Relaxed surfaces of Si2Be3 (P-3)

Miller indices refer to the conventional cell with roughly a = 3.9 Å, c = 19.2 Å. A slab's termination, or an adsorbate's site, needn't be the most stable one. Unless it was free, the lattice is the bulk crystal's, which may come from another functional.

A (0001) slab (12 Be and 8 Si atoms), relaxed in r2SCAN with the first 7 atoms held:
20
Lattice="3.8352 0 0 -1.9176 3.3214 0 0 0 31.6623" pbc="T T F"
Be 0.635 1.113 12.282
Be -1.271 2.215 12.282
Be 0.636 3.314 12.282
Si 0 2.214 14.365
Si 1.918 1.107 15.246
Si 1.918 1.107 17.617
Si 0 0 18.406
Be -0.636 1.11 6.79
Be 1.274 2.215 6.79
Be -0.638 3.317 6.79
Be 0.637 1.109 8.644
Be -1.276 2.215 8.644
Be 0.638 3.319 8.644
Be -0.636 1.112 10.458
Be 1.273 2.214 10.458
Be -0.636 3.316 10.458
Si 0 0 20.77
Si 0 2.214 21.545
Si 0 2.214 23.927
Si 1.918 1.107 24.552
